Relaxed structures: Fm-3m PbS(100) on F-43m AlAs(110)

4 cells of PbS(100) on 3 of AlAs(110), with [001] along [001]; the film is strained by +1.1% and −4.7% in the plane and +0.7% along its normal. The learned potential PET-MAD placed the film on the substrate, for up to three pairs of terminations. DFT then relaxed up to 6 Å on each side of the interface, with the rest of the substrate held and the rest of the film rigid, and the same atoms of each slab alone.

The strained slab of Fm-3m PbS(100) alone (32 Pb and 32 S atoms), relaxed in r2SCAN+rVV10:
64
Lattice="0 5.6672 0 -12.0219 0 0 0 0 34.56" pbc="T T F"
Pb -11.532 0.001 6.815
Pb -5.524 0.001 6.812
Pb -8.518 2.833 6.814
Pb -2.51 2.832 6.813
S -8.393 0.003 6.905
S -2.385 0.003 6.899
S -11.416 2.838 6.903
S -5.407 2.84 6.897
S -11.455 0.008 9.621
S -5.442 0.005 9.619
S -8.459 2.84 9.622
S -2.449 2.834 9.621
Pb -8.457 0.008 9.69
Pb -2.449 0.002 9.69
Pb -11.467 2.843 9.686
Pb -5.458 2.84 9.684
Pb -11.473 0.007 12.792
S -8.468 0.007 12.792
Pb -5.462 0.007 12.792
S -2.457 0.007 12.792
S -11.473 2.841 12.792
Pb -8.468 2.841 12.792
S -5.462 2.841 12.792
Pb -2.457 2.841 12.792
S -11.473 0.007 15.785
Pb -8.468 0.007 15.785
S -5.462 0.007 15.785
Pb -2.457 0.007 15.785
Pb -11.473 2.841 15.785
S -8.468 2.841 15.785
Pb -5.462 2.841 15.785
S -2.457 2.841 15.785
Pb -11.473 0.007 18.779
S -8.468 0.007 18.779
Pb -5.462 0.007 18.779
S -2.457 0.007 18.779
S -11.473 2.841 18.779
Pb -8.468 2.841 18.779
S -5.462 2.841 18.779
Pb -2.457 2.841 18.779
S -11.473 0.007 21.772
Pb -8.468 0.007 21.772
S -5.462 0.007 21.772
Pb -2.457 0.007 21.772
Pb -11.473 2.841 21.772
S -8.468 2.841 21.772
Pb -5.462 2.841 21.772
S -2.457 2.841 21.772
Pb -11.469 0.006 24.875
S -8.461 0.005 24.941
Pb -5.458 0.006 24.875
S -2.45 0.005 24.941
S -11.467 2.839 24.941
Pb -8.463 2.84 24.875
S -5.456 2.839 24.941
Pb -2.453 2.84 24.875
S -11.46 0.005 27.662
Pb -8.479 0.001 27.748
S -5.449 0.005 27.662
Pb -2.468 0.001 27.748
Pb -11.484 2.835 27.748
S -8.454 2.838 27.662
Pb -5.473 2.835 27.748
S -2.443 2.838 27.662
